Relaxed structures: P63/mmc Mg3BN3(10-10) on P42/nmc HfO2(100)

1 cell of Mg3BN3(10-10) on 3 of HfO2(100), with [1-210] along [010]; the film is strained by +1.2% and −3.3% in the plane and +0.7% along its normal. The learned potential PET-MAD placed the film on the substrate, for up to three pairs of terminations. DFT then relaxed up to 6 Å on each side of the interface, with the rest of the substrate held and the rest of the film rigid, and the same atoms of each slab alone.

The strained slab of P63/mmc Mg3BN3(10-10) alone (12 B, 36 Mg and 36 N atoms), relaxed in r2SCAN+rVV10:
84
Lattice="3.5642 0 0 0 15.4569 0 0 0 30.24" pbc="T T F"
Mg 1.125 5.664 6.527
N 1.125 7.603 6.51
Mg 1.126 9.542 6.528
N 2.908 4.931 7.32
N 2.908 10.274 7.322
B 2.908 3.573 7.391
Mg 2.908 7.603 7.431
B 2.908 11.633 7.392
N 2.908 2.263 7.552
N 2.908 12.943 7.551
Mg 2.908 15.332 7.665
Mg 1.126 1.873 8.503
Mg 1.126 13.333 8.501
N 1.126 15.331 8.509
Mg 2.908 5.599 9.432
Mg 2.908 9.607 9.434
N 2.908 7.603 9.471
B 1.126 3.742 10.523
N 1.126 5.078 10.479
Mg 1.126 7.603 10.496
N 1.126 10.126 10.484
B 1.126 11.462 10.524
N 1.126 2.41 10.566
N 1.126 12.794 10.564
Mg 1.126 15.331 10.558
Mg 2.908 1.862 11.547
Mg 2.909 13.342 11.545
N 2.908 15.331 11.542
Mg 1.126 5.629 12.563
N 1.126 7.601 12.565
Mg 1.125 9.573 12.568
N 2.907 2.405 13.586
B 2.908 3.737 13.586
N 2.909 5.069 13.583
Mg 2.908 7.601 13.584
N 2.907 10.134 13.589
B 2.908 11.465 13.584
N 2.909 12.797 13.582
Mg 2.908 15.33 13.585
Mg 1.127 1.845 14.605
Mg 1.125 13.357 14.603
N 1.126 15.329 14.605
Mg 2.908 5.629 15.634
N 2.908 7.601 15.636
Mg 2.908 9.573 15.64
N 1.125 2.405 16.657
B 1.126 3.737 16.657
N 1.127 5.069 16.654
Mg 1.125 7.601 16.655
N 1.125 10.134 16.66
B 1.126 11.465 16.655
N 1.127 12.797 16.653
Mg 1.126 15.33 16.657
Mg 2.909 1.845 17.677
Mg 2.907 13.357 17.674
N 2.908 15.329 17.676
Mg 1.126 5.629 18.705
N 1.126 7.601 18.707
Mg 1.125 9.573 18.711
B 2.908 3.738 19.719
N 2.909 5.068 19.684
Mg 2.908 7.598 19.691
N 2.908 10.134 19.69
B 2.907 11.465 19.719
Mg 2.908 15.328 19.736
N 2.909 2.404 19.757
N 2.909 12.8 19.753
Mg 1.126 1.873 20.804
Mg 1.125 13.327 20.8
N 1.125 15.329 20.759
Mg 2.909 5.604 21.75
N 2.907 7.599 21.74
Mg 2.909 9.593 21.751
Mg 1.126 7.6 22.587
N 1.127 5.215 22.717
N 1.127 9.983 22.719
Mg 1.124 15.324 22.797
N 1.127 2.549 22.926
B 1.126 3.907 22.872
B 1.126 11.291 22.869
N 1.124 12.649 22.921
Mg 2.907 1.81 23.722
Mg 2.905 13.385 23.726
N 2.905 15.325 23.716
